Relaxed structures from a DFT study of an interstitial O2 molecule in amorphous In-Ga-Zn oxide (In:Ga:Zn = 5:1:3)

They can include metastable forms and reference structures, such as a clean host or a free molecule. Learned potentials proposed many of the starting structures, and made any amorphous part.

A periodic cell (Ga8In40O98Zn24, net moment 2 μB), relaxed in r2SCAN:
170
Lattice="13.0195 0 0 0 13.0195 0 0 0 13.0195" pbc="T T T"
O 5.541 0.578 0.095
O 10.813 10.471 0.132
In 12.876 6.337 0.154
O 0.557 8.462 0.222
In 1.267 1.12 0.306
In 2.758 8.941 0.366
O 9.53 2.311 0.563
O 11.109 7.222 0.609
In 8.968 7.3 0.597
O 12.19 0.548 0.652
In 11.607 2.742 0.724
O 6.977 7.986 0.665
In 3.893 12.388 0.661
In 7.901 3.72 0.78
O 3.958 5.191 0.852
O 2.5 10.912 0.892
In 2.068 4.238 1.047
Ga 6.271 9.654 0.968
O 5.892 3.164 1.184
In 5.168 6.946 1.159
In 11.832 9.101 1.426
Zn 9.078 0.634 1.523
O 0.581 2.78 1.487
Zn 9.361 10.774 1.574
O 4.747 9.008 1.807
O 7.387 10.929 1.754
O 2.384 0.639 2.047
Zn 5.74 1.266 1.975
O 0.646 5.787 2.042
O 9.688 8.921 2.082
Zn 12.087 12.708 2.402
O 11.049 3.737 2.495
O 2.159 8.638 2.536
Zn 1.59 10.702 2.557
O 12.681 10.835 2.583
O 10.118 12.353 2.59
O 4.837 12.558 2.646
O 7.548 0.685 2.722
In 4.731 4.117 2.717
O 8.914 6.224 2.687
O 7.948 3.865 2.839
O 2.712 3.598 2.949
O 5.654 5.951 2.867
Ga 1.607 2.005 3.299
Zn 0.956 7.41 3.316
Ga 9.652 4.455 3.444
O 12.126 8.31 3.444
In 12.6 4.729 3.504
In 6.543 11.765 3.547
O 0.109 0.798 3.596
O 5.425 2.304 3.634
Zn 7.304 5.792 3.716
In 10.16 7.592 3.675
O 7.078 8.342 3.718
In 3.818 9.221 3.709
Zn 3.257 12.755 3.842
In 7.53 2.207 4.144
O 7.819 9.215 4.12
O 2.574 10.979 4.211
O 10.892 5.64 4.363
Zn 9.621 12.219 4.442
O 0.628 3.271 4.493
In 12.4 10.189 4.606
O 5.407 10.341 4.554
O 2.784 1.356 4.847
O 0.905 6.211 4.845
O 9.171 3.34 4.962
O 4.196 4.453 5.045
In 2.163 4.554 5.102
O 4.317 7.695 5.117
O 7.797 12.388 5.152
Ga 12.787 0.632 5.347
O 10.445 10.621 5.299
In 4.61 2.396 5.55
O 10.866 0.585 5.56
O 6.964 5.602 5.611
O 9.349 7.69 5.594
O 0.871 9.165 5.577
O 0.059 11.885 5.849
Zn 5.005 6.014 5.922
O 6.679 2.4 6.025
Zn 10.346 2.355 6.142
Zn 10.741 5.783 6.29
In 5.282 9.121 6.282
Zn 0.594 7.459 6.39
In 1.883 10.722 6.522
O 11.435 3.945 6.715
O 0.406 1.63 6.779
In 7.785 3.983 6.778
Zn 7.976 6.919 6.805
O 3.237 12.293 6.835
Ga 7.353 12.116 6.936
In 10.282 8.85 6.982
In 10.958 12.009 7.012
O 1.501 4.417 7.118
O 11.734 7.217 7.196
In 2.334 1.009 7.305
Ga 0.03 3.373 7.343
O 6.311 10.648 7.333
O 3.571 9.647 7.397
O 3.846 2.387 7.458
O 9.16 5.424 7.467
O 6.409 7.801 7.454
O 9.219 2.517 7.732
O 11.633 10.126 7.671
O 8.974 11.89 7.848
O 6.338 0.309 7.875
O 4.5 5.488 7.856
Zn 4.532 11.411 7.966
O 1.342 7.573 8.214
Zn 7.638 1.658 8.43
O 8.902 8.455 8.524
O 11.974 12.752 8.632
O 6.819 3.522 8.736
In 10.367 4.076 8.738
In 2.175 5.617 8.703
Zn 7.079 9.383 8.724
O 1.453 10.658 8.783
In 4.705 3.598 8.957
O 12.316 3.137 9.071
In 5.417 6.899 9.179
In 12.345 7.209 9.24
In 2.829 8.861 9.259
O 1.727 0.718 9.359
In 12.393 10.842 9.416
O 5.144 8.928 9.638
Zn 5.698 0.269 9.748
Ga 8.695 11.826 9.733
O 0.353 5.568 9.811
In 12.59 1.227 9.861
O 10.483 6.115 9.924
O 7.349 6.381 9.876
O 3.38 6.854 9.942
O 4.394 11.807 9.886
O 2.821 3.996 9.962
Ga 8.975 7.268 9.95
O 7.893 0.492 10.097
O 7.351 10.681 10.159
O 4.742 1.852 10.337
In 2.26 11.806 10.444
O 9.393 3.62 10.529
O 12.11 8.911 10.456
O 10.288 11.223 10.473
In 7.386 4.457 10.631
In 2.629 2.029 10.774
Zn 5.491 10.375 10.836
Zn 0.271 4.125 11.038
O 5.276 4.622 11.049
O 10.964 1.086 11.184
O 2.397 9.718 11.205
O 0.085 11.577 11.301
Zn 10.332 9.501 11.409
In 9.001 1.637 11.502
O 0.593 2.212 11.491
O 9.137 8.087 11.588
Zn 10.232 5.062 11.665
In 3.504 5.645 11.701
Zn 0.478 9.625 11.702
O 7.275 2.794 11.944
O 2.637 0.1 12.05
In 11.19 12.307 12.191
In 5.165 2.638 12.31
O 1.486 5.32 12.335
O 11.854 4.46 12.476
O 3.993 7.542 12.572
O 8.553 5.369 12.687
O 5.593 10.848 12.714
O 3.075 2.734 12.761
O 8.825 12.762 12.788
Zn 6.99 12.266 12.886

A periodic cell (Ga8In40O98Zn24, net moment 2 μB), relaxed in HSE06:
170
Lattice="13.0195 0 0 0 13.0195 0 0 0 13.0195" pbc="T T T"
O 5.498 0.575 0.121
O 10.808 10.474 0.138
In 12.88 6.337 0.175
O 0.559 8.465 0.232
In 1.22 1.132 0.285
In 2.763 8.942 0.367
O 12.17 0.553 0.647
O 9.532 2.321 0.556
O 11.119 7.234 0.599
In 8.98 7.296 0.595
In 11.592 2.761 0.731
O 6.994 7.972 0.682
In 3.824 12.469 0.724
In 7.9 3.72 0.761
O 3.952 5.206 0.846
O 2.548 10.899 0.907
In 2.073 4.224 1.027
Ga 6.29 9.647 0.971
O 5.896 3.175 1.161
In 5.177 6.955 1.159
O 0.565 2.795 1.443
In 11.828 9.106 1.424
Zn 9.072 0.637 1.53
Zn 9.363 10.769 1.603
O 4.773 8.993 1.814
O 7.386 10.918 1.794
O 2.358 0.636 2
Zn 5.746 1.283 1.986
O 0.644 5.778 2.045
O 9.701 8.91 2.091
Zn 12.095 12.72 2.407
O 11.059 3.728 2.506
O 2.179 8.625 2.531
Zn 1.597 10.68 2.552
O 12.688 10.838 2.589
O 10.12 12.361 2.599
O 7.546 0.709 2.741
In 4.719 4.129 2.68
O 8.937 6.221 2.71
O 4.83 12.589 2.687
O 7.967 3.875 2.812
O 2.726 3.569 2.9
O 5.65 5.946 2.854
Ga 1.651 1.99 3.303
Zn 0.957 7.405 3.308
Ga 9.665 4.465 3.437
O 12.135 8.323 3.432
In 12.613 4.712 3.495
O 0.131 0.807 3.607
O 5.428 2.36 3.621
In 6.53 11.771 3.553
Zn 7.301 5.771 3.697
In 10.191 7.579 3.673
In 3.831 9.21 3.697
O 7.178 8.423 3.752
Zn 3.283 12.708 3.928
In 7.518 2.252 4.124
O 7.845 9.294 4.216
O 2.572 10.943 4.213
O 10.926 5.633 4.356
O 0.666 3.285 4.473
O 5.398 10.337 4.548
Zn 9.624 12.221 4.454
In 12.402 10.202 4.601
O 2.818 1.354 4.821
O 9.163 3.351 4.944
O 0.92 6.224 4.852
O 4.157 4.468 5.04
In 2.146 4.574 5.137
O 4.315 7.707 5.117
O 7.79 12.357 5.147
O 10.471 10.635 5.306
Ga 12.801 0.629 5.356
In 4.602 2.429 5.528
O 10.884 0.59 5.578
O 6.968 5.598 5.603
O 9.397 7.685 5.594
O 0.829 9.184 5.618
Zn 5.008 6.016 5.911
O 0.063 11.886 5.853
O 6.665 2.426 5.996
Zn 10.333 2.365 6.126
Zn 10.749 5.777 6.288
In 5.256 9.128 6.282
Zn 0.602 7.461 6.408
In 1.856 10.716 6.554
O 11.437 3.937 6.715
O 0.444 1.643 6.766
In 7.773 3.982 6.775
Zn 7.984 6.92 6.782
O 3.204 12.29 6.832
Ga 7.348 12.111 6.931
In 10.303 8.825 7.001
In 10.959 12.009 7.018
O 1.479 4.434 7.137
O 11.743 7.206 7.222
In 2.345 1.01 7.34
O 6.29 10.653 7.315
O 3.846 2.388 7.436
Ga 0.025 3.368 7.354
O 6.404 7.808 7.428
O 3.551 9.642 7.403
O 9.155 5.408 7.455
O 9.202 2.529 7.715
O 11.593 10.138 7.703
O 8.973 11.909 7.838
O 6.349 0.312 7.867
O 4.516 5.484 7.859
Zn 4.507 11.396 7.963
O 1.352 7.562 8.241
Zn 7.646 1.655 8.441
O 8.897 8.419 8.506
O 11.983 12.749 8.632
O 6.799 3.517 8.726
In 10.348 4.065 8.726
In 2.163 5.61 8.731
Zn 7.081 9.38 8.688
O 1.447 10.659 8.8
In 4.691 3.594 8.948
O 12.284 3.118 9.059
In 5.421 6.9 9.154
In 12.343 7.192 9.253
In 2.835 8.847 9.27
O 1.727 0.714 9.369
In 12.394 10.845 9.421
O 5.13 8.912 9.623
Zn 5.673 0.268 9.72
Ga 8.698 11.831 9.722
O 0.344 5.559 9.818
In 12.576 1.227 9.859
O 2.817 3.974 9.939
O 10.473 6.104 9.912
O 7.335 6.366 9.882
O 3.394 6.834 9.945
Ga 8.963 7.251 9.948
O 4.381 11.797 9.881
O 7.909 0.494 10.095
O 7.356 10.678 10.108
O 4.731 1.849 10.333
O 12.111 8.901 10.442
O 9.375 3.616 10.514
O 10.279 11.224 10.48
In 2.258 11.797 10.459
In 7.366 4.436 10.609
In 2.625 2.025 10.775
Zn 5.514 10.364 10.82
Zn 0.271 4.133 11.064
O 5.266 4.601 11.058
O 10.953 1.062 11.175
O 2.392 9.709 11.199
O 0.071 11.559 11.304
Zn 10.332 9.497 11.408
In 9.001 1.628 11.508
O 0.588 2.213 11.469
O 9.143 8.074 11.581
Zn 10.222 5.053 11.651
In 3.519 5.655 11.713
Zn 0.477 9.603 11.692
O 7.277 2.791 11.935
O 2.596 0.101 12.055
In 11.188 12.298 12.189
In 5.165 2.635 12.3
O 1.493 5.336 12.343
O 11.847 4.473 12.484
O 3.991 7.545 12.588
O 3.083 2.744 12.735
O 8.568 5.368 12.705
O 5.658 10.812 12.694
O 8.796 12.783 12.798
Zn 6.964 12.27 12.904

A periodic cell (Ga8In40O98Zn24, charge -1, net moment 1 μB), relaxed in r2SCAN:
170
Lattice="13.0195 0 0 0 13.0195 0 0 0 13.0195" pbc="T T T"
O 10.824 10.475 0.071
O 5.502 0.546 0.159
In 1.192 1.15 0.223
In 12.857 6.301 0.157
O 0.532 8.441 0.179
In 2.717 8.932 0.361
O 9.522 2.297 0.474
O 12.141 0.556 0.603
O 11.086 7.201 0.565
In 8.942 7.3 0.579
In 11.554 2.785 0.721
In 7.882 3.702 0.729
O 6.946 7.967 0.651
In 3.805 12.469 0.79
O 3.946 5.19 0.88
Ga 6.247 9.637 0.937
O 2.493 10.904 0.872
In 2.066 4.207 1.063
O 5.881 3.129 1.16
In 5.135 6.959 1.197
O 0.522 2.815 1.373
In 11.82 9.091 1.381
Zn 9.056 0.643 1.474
Zn 9.354 10.792 1.5
O 7.375 10.952 1.659
O 2.348 0.658 1.897
O 4.761 9.019 1.877
Zn 5.758 1.202 2.044
O 0.618 5.741 2.044
O 9.696 8.945 1.986
Zn 12.084 12.719 2.354
O 10.974 3.772 2.482
O 2.107 8.59 2.491
Zn 1.577 10.806 2.52
O 12.665 10.838 2.528
O 10.121 12.354 2.531
O 7.584 0.665 2.72
O 7.998 3.798 2.746
In 4.788 4.114 2.709
O 8.797 6.315 2.737
O 4.841 12.527 2.77
O 2.768 3.493 2.919
O 5.664 5.961 2.879
Ga 1.768 1.849 3.321
Zn 0.885 7.376 3.285
Ga 9.56 4.569 3.405
O 12.081 8.322 3.406
In 12.553 4.669 3.514
O 0.181 0.736 3.56
O 5.471 2.327 3.634
In 6.56 11.548 3.557
In 10.062 7.714 3.669
In 3.698 9.161 3.729
Zn 7.197 6.349 3.883
O 7.628 9.308 3.894
In 7.576 2.226 4.096
O 2.408 10.878 4.241
O 10.868 5.707 4.294
O 0.666 3.207 4.433
Zn 9.597 12.177 4.37
Zn 3.592 12.403 4.41
O 6.899 8.387 4.501
In 12.422 10.186 4.551
O 5.067 10.552 4.66
O 2.888 1.244 4.844
O 0.877 6.168 4.817
O 9.143 3.438 4.958
O 4.19 4.429 5.041
In 2.159 4.524 5.047
O 4.195 7.651 5.136
O 7.794 12.319 5.111
O 10.457 10.607 5.24
Ga 12.79 0.613 5.303
O 10.869 0.597 5.496
In 4.662 2.387 5.543
O 9.349 7.663 5.619
O 0.791 9.105 5.604
O 6.906 5.652 5.685
O 0.04 11.867 5.838
O 6.73 2.368 6.008
Zn 4.943 5.994 5.966
Zn 10.332 2.374 6.065
Zn 10.706 5.789 6.223
In 5.306 9.07 6.199
Zn 0.571 7.381 6.38
O 11.45 3.946 6.613
In 1.829 10.63 6.554
O 0.436 1.608 6.726
In 7.786 4.008 6.726
O 3.259 12.233 6.666
Zn 7.958 6.947 6.88
In 10.952 11.999 6.942
Ga 7.356 12.067 6.888
In 10.298 8.825 6.976
O 1.506 4.403 7.072
In 2.359 0.959 7.247
O 11.726 7.177 7.198
Ga 0.031 3.358 7.265
O 6.317 10.597 7.276
O 3.876 2.328 7.442
O 3.572 9.608 7.381
O 9.169 5.418 7.461
O 6.346 7.785 7.506
O 11.622 10.125 7.643
O 9.224 2.507 7.679
O 6.321 0.264 7.803
O 8.977 11.873 7.8
O 4.441 5.476 7.872
Zn 4.531 11.354 7.893
O 1.341 7.548 8.204
Zn 7.614 1.645 8.313
O 8.878 8.418 8.487
O 11.971 12.739 8.565
O 6.803 3.509 8.684
In 10.364 4.06 8.688
In 2.176 5.588 8.683
Zn 7.03 9.353 8.704
O 1.444 10.649 8.758
In 4.694 3.577 8.944
O 12.292 3.119 8.978
In 5.385 6.866 9.223
In 12.346 7.181 9.233
O 1.743 0.675 9.29
In 2.838 8.833 9.254
In 12.374 10.845 9.383
Zn 5.708 0.243 9.688
O 5.102 8.903 9.672
Ga 8.681 11.819 9.682
In 12.581 1.222 9.777
O 0.347 5.532 9.784
O 4.378 11.793 9.802
O 2.799 3.945 9.908
O 10.477 6.119 9.911
O 7.347 6.364 9.857
Ga 8.966 7.259 9.938
O 7.878 0.489 10.017
O 3.346 6.825 9.969
O 7.326 10.681 10.095
O 4.759 1.82 10.32
O 12.093 8.906 10.416
O 10.27 11.211 10.424
In 2.264 11.79 10.437
O 9.38 3.614 10.485
In 7.371 4.43 10.581
In 2.636 1.989 10.722
Zn 5.472 10.383 10.816
Zn 0.294 4.118 11.038
O 5.261 4.648 10.983
O 10.94 1.057 11.081
O 2.373 9.707 11.184
O 0.076 11.573 11.261
In 8.984 1.62 11.436
O 0.586 2.195 11.392
Zn 10.32 9.496 11.377
Zn 10.212 5.061 11.63
O 9.105 8.1 11.566
In 3.5 5.62 11.727
Zn 0.453 9.613 11.666
O 7.249 2.774 11.895
O 2.622 0.107 12.021
In 11.17 12.315 12.14
In 5.152 2.57 12.311
O 1.483 5.305 12.338
O 11.837 4.464 12.428
O 3.973 7.539 12.597
O 3.073 2.779 12.68
O 8.548 5.367 12.664
O 5.577 10.812 12.681
O 8.792 12.758 12.738
Zn 6.952 12.24 12.924

A periodic cell (Ga8In40O98Zn24, charge -1, net moment 1 μB), relaxed in HSE06:
170
Lattice="13.0195 0 0 0 13.0195 0 0 0 13.0195" pbc="T T T"
O 10.824 10.477 0.075
O 5.471 0.542 0.169
In 1.165 1.157 0.21
In 12.86 6.303 0.175
O 0.534 8.45 0.19
In 2.715 8.934 0.356
O 9.532 2.31 0.468
O 12.138 0.553 0.598
O 11.1 7.216 0.56
In 8.956 7.297 0.576
In 11.545 2.807 0.726
In 7.883 3.703 0.712
O 6.962 7.953 0.665
In 3.77 12.51 0.816
O 3.942 5.201 0.869
Ga 6.268 9.626 0.944
O 2.544 10.892 0.898
In 2.071 4.197 1.043
O 5.887 3.138 1.137
In 5.145 6.965 1.2
O 0.509 2.833 1.322
In 11.814 9.096 1.382
Zn 9.06 0.651 1.483
Zn 9.357 10.792 1.524
O 7.371 10.945 1.697
O 2.319 0.677 1.882
O 4.791 9.003 1.889
Zn 5.765 1.209 2.045
O 0.617 5.744 2.047
O 9.702 8.936 1.991
Zn 12.097 12.726 2.359
O 10.99 3.779 2.489
O 2.129 8.586 2.491
Zn 1.581 10.746 2.526
O 12.673 10.838 2.54
O 10.126 12.361 2.539
O 7.588 0.702 2.731
O 8.02 3.814 2.717
In 4.77 4.117 2.669
O 8.814 6.32 2.759
O 4.839 12.54 2.782
O 2.772 3.483 2.879
O 5.655 5.945 2.865
Ga 1.783 1.858 3.329
Zn 0.883 7.383 3.281
Ga 9.573 4.578 3.4
O 12.08 8.337 3.401
In 12.561 4.679 3.509
O 0.183 0.762 3.574
O 5.459 2.365 3.614
In 6.546 11.552 3.564
In 10.074 7.713 3.674
In 3.724 9.153 3.721
Zn 7.188 6.343 3.87
O 7.646 9.286 3.943
In 7.553 2.28 4.07
O 2.425 10.849 4.246
O 10.888 5.708 4.294
O 0.689 3.239 4.414
Zn 9.598 12.185 4.38
Zn 3.574 12.398 4.406
O 6.917 8.376 4.518
In 12.413 10.199 4.557
O 5.083 10.53 4.65
O 2.905 1.246 4.828
O 0.888 6.19 4.824
O 9.133 3.448 4.941
O 4.149 4.438 5.041
In 2.138 4.55 5.082
O 4.2 7.661 5.137
O 7.784 12.29 5.104
O 10.476 10.633 5.247
Ga 12.798 0.611 5.315
O 10.883 0.604 5.519
In 4.646 2.412 5.517
O 9.391 7.67 5.626
O 0.752 9.129 5.638
O 6.905 5.643 5.681
O 0.048 11.87 5.839
O 6.707 2.399 5.97
Zn 4.942 5.988 5.96
Zn 10.321 2.386 6.05
Zn 10.713 5.785 6.226
In 5.3 9.069 6.199
Zn 0.58 7.395 6.4
O 11.451 3.942 6.615
In 1.823 10.632 6.559
O 0.469 1.625 6.713
In 7.776 4.001 6.721
O 3.233 12.234 6.678
Zn 7.962 6.944 6.851
In 10.948 12.002 6.95
Ga 7.351 12.064 6.884
In 10.315 8.797 7.013
O 1.48 4.425 7.09
O 11.735 7.168 7.228
In 2.368 0.961 7.27
Ga 0.023 3.357 7.278
O 6.3 10.603 7.265
O 3.876 2.329 7.419
O 3.557 9.598 7.378
O 9.161 5.402 7.451
O 6.351 7.788 7.493
O 9.207 2.519 7.662
O 11.582 10.14 7.667
O 6.34 0.273 7.801
O 8.975 11.891 7.793
O 4.45 5.472 7.881
Zn 4.509 11.331 7.894
O 1.353 7.536 8.23
Zn 7.628 1.643 8.339
O 8.877 8.391 8.49
O 11.98 12.738 8.567
O 6.783 3.503 8.677
In 10.343 4.049 8.678
In 2.172 5.58 8.708
Zn 7.041 9.354 8.677
O 1.443 10.648 8.764
In 4.68 3.567 8.933
O 12.258 3.101 8.967
In 5.388 6.871 9.198
In 12.345 7.159 9.25
O 1.746 0.672 9.297
In 2.84 8.823 9.256
In 12.382 10.847 9.38
Zn 5.683 0.241 9.661
O 5.086 8.891 9.656
Ga 8.687 11.824 9.674
In 12.569 1.223 9.779
O 0.346 5.521 9.792
O 4.367 11.783 9.802
O 2.795 3.916 9.878
O 10.467 6.108 9.902
O 7.326 6.349 9.875
Ga 8.952 7.239 9.945
O 7.899 0.492 10.022
O 3.363 6.808 9.976
O 7.331 10.684 10.057
O 4.749 1.814 10.317
O 12.096 8.895 10.399
O 10.265 11.213 10.43
In 2.26 11.784 10.441
O 9.362 3.609 10.47
In 7.349 4.406 10.561
In 2.633 1.983 10.725
Zn 5.493 10.369 10.8
O 5.248 4.609 11.007
O 10.936 1.037 11.08
Zn 0.301 4.124 11.067
O 2.369 9.7 11.177
O 0.066 11.554 11.257
In 8.99 1.612 11.448
O 0.585 2.194 11.374
Zn 10.323 9.494 11.373
Zn 10.204 5.049 11.617
O 9.114 8.088 11.563
In 3.518 5.637 11.741
Zn 0.451 9.593 11.653
O 7.255 2.77 11.89
O 2.588 0.099 12.026
In 11.178 12.305 12.138
In 5.154 2.576 12.299
O 1.493 5.325 12.347
O 11.834 4.481 12.435
O 3.972 7.545 12.618
O 3.078 2.779 12.663
O 8.568 5.367 12.685
O 5.64 10.775 12.662
O 8.775 12.774 12.753
Zn 6.939 12.24 12.941

A periodic cell (Ga8In40O98Zn24, charge -2), relaxed in r2SCAN:
170
Lattice="13.0195 0 0 0 13.0195 0 0 0 13.0195" pbc="T T T"
O 5.563 0.523 0.092
In 12.878 6.263 0.139
O 10.821 10.426 0.102
In 1.222 1.073 0.244
O 0.545 8.416 0.213
O 9.545 2.289 0.517
O 11.11 7.202 0.51
In 2.656 8.902 0.466
O 12.15 0.494 0.649
In 8.944 7.258 0.599
In 11.599 2.717 0.711
O 6.94 7.913 0.719
In 3.946 12.306 0.674
In 7.906 3.666 0.8
Ga 6.298 9.611 0.946
O 3.941 5.203 0.957
O 2.542 10.851 0.999
In 2.086 4.15 1.063
O 5.891 3.11 1.173
O 0.565 2.727 1.393
In 5.042 7.041 1.425
In 11.858 9.08 1.409
Zn 9.079 0.595 1.453
Zn 9.369 10.702 1.538
O 7.43 10.954 1.567
O 2.274 0.43 1.962
Zn 5.751 1.209 2.009
O 0.594 5.641 2.026
O 4.913 9.112 2.045
O 9.72 8.864 2.052
Zn 11.982 12.707 2.432
O 2.451 8.116 2.473
O 12.746 10.866 2.533
Zn 1.597 11.6 2.523
O 7.567 0.65 2.629
O 11.058 3.6 2.55
O 10.071 12.297 2.553
In 4.784 4.055 2.726
O 8.927 6.195 2.678
O 4.852 12.531 2.687
O 2.809 3.353 2.883
O 7.972 3.777 2.861
O 5.668 5.896 2.964
Zn 0.961 7.278 3.247
Ga 1.801 1.781 3.353
O 12.176 8.271 3.39
Ga 9.659 4.378 3.464
In 6.585 11.639 3.5
O 0.23 0.639 3.606
In 12.611 4.597 3.552
O 5.524 2.277 3.67
Zn 7.355 5.732 3.717
In 10.154 7.589 3.686
In 3.65 9.263 3.742
In 7.61 1.981 4.245
O 8.041 10.17 4.225
O 2.371 10.918 4.18
O 10.898 5.587 4.337
Zn 9.355 11.838 4.308
O 0.736 3.136 4.47
In 12.58 10.161 4.525
Zn 3.691 12.344 4.515
O 5.065 10.729 4.716
O 0.908 6.101 4.807
O 2.932 1.181 4.861
O 9.17 3.282 4.987
O 4.198 4.457 5.036
O 4.47 7.806 5.064
O 7.751 12.758 5.142
In 2.176 4.485 5.151
O 10.618 10.677 5.198
Ga 12.867 0.62 5.367
In 4.668 2.401 5.549
O 11.005 0.652 5.597
O 6.985 5.614 5.606
O 9.461 7.636 5.637
O 0.922 9.055 5.587
O 7.785 10.039 5.683
Zn 5.029 6.082 5.89
O 0.125 11.851 5.906
O 6.696 2.426 6.083
Zn 10.387 2.352 6.166
In 5.455 9.226 6.202
Zn 10.717 5.873 6.274
Zn 0.58 7.353 6.391
In 1.836 10.594 6.634
O 11.457 3.949 6.7
O 3.242 12.208 6.734
O 0.49 1.626 6.8
In 7.809 4.007 6.763
Zn 7.984 6.949 6.803
In 9.676 9.366 6.775
Ga 7.341 12.011 6.826
In 11.05 12.024 6.92
O 1.501 4.416 7.143
O 11.879 7.034 7.206
In 2.388 0.947 7.309
O 3.876 2.336 7.439
Ga 0.036 3.366 7.352
O 6.336 7.733 7.407
O 3.591 9.576 7.416
O 9.156 5.436 7.479
O 6.219 10.678 7.522
O 11.41 10.042 7.649
O 9.232 2.532 7.737
O 6.377 0.26 7.822
O 4.457 5.456 7.84
O 8.98 11.695 7.757
Zn 4.449 11.334 7.999
O 1.414 7.535 8.235
Zn 7.614 1.654 8.322
O 8.751 8.48 8.513
O 11.956 12.709 8.626
O 6.807 3.525 8.741
In 10.374 4.099 8.718
In 2.171 5.583 8.771
Zn 6.983 9.383 8.845
O 1.374 10.592 8.779
In 4.698 3.568 8.954
O 12.322 3.13 9.072
In 5.409 6.855 9.131
In 12.309 7.184 9.193
O 1.748 0.633 9.335
In 2.849 8.79 9.277
In 12.272 10.759 9.365
Zn 5.716 0.199 9.661
O 5.161 8.873 9.706
Ga 8.682 11.8 9.669
In 12.602 1.197 9.815
O 2.783 3.863 9.873
O 0.356 5.599 9.899
O 10.444 6.125 9.922
O 7.32 6.348 9.882
Ga 8.932 7.269 9.917
O 4.324 11.785 9.888
O 7.974 0.5 9.986
O 3.424 6.788 10.022
O 7.293 10.764 10.24
O 4.776 1.781 10.311
O 12.072 8.861 10.449
O 10.252 11.171 10.45
O 9.4 3.621 10.512
In 2.187 11.742 10.454
In 7.375 4.429 10.644
In 2.668 1.945 10.76
Zn 5.408 10.375 10.868
Zn 0.321 4.085 11.034
O 5.245 4.558 11.091
O 10.998 1.068 11.155
O 2.372 9.667 11.198
O 0.043 11.513 11.255
In 9.025 1.627 11.435
O 0.623 2.162 11.433
Zn 10.308 9.448 11.415
O 9.061 8.076 11.573
Zn 10.232 5.062 11.655
Zn 0.452 9.553 11.656
In 3.596 5.709 11.842
O 7.291 2.754 11.938
O 2.626 0.024 12.052
In 11.152 12.278 12.16
In 5.187 2.558 12.299
O 11.858 4.423 12.446
O 1.55 5.284 12.356
O 3.1 2.666 12.749
O 8.555 5.321 12.694
O 4.033 7.61 12.711
O 5.522 10.802 12.732
O 8.856 12.762 12.695
Zn 7.017 12.206 12.873
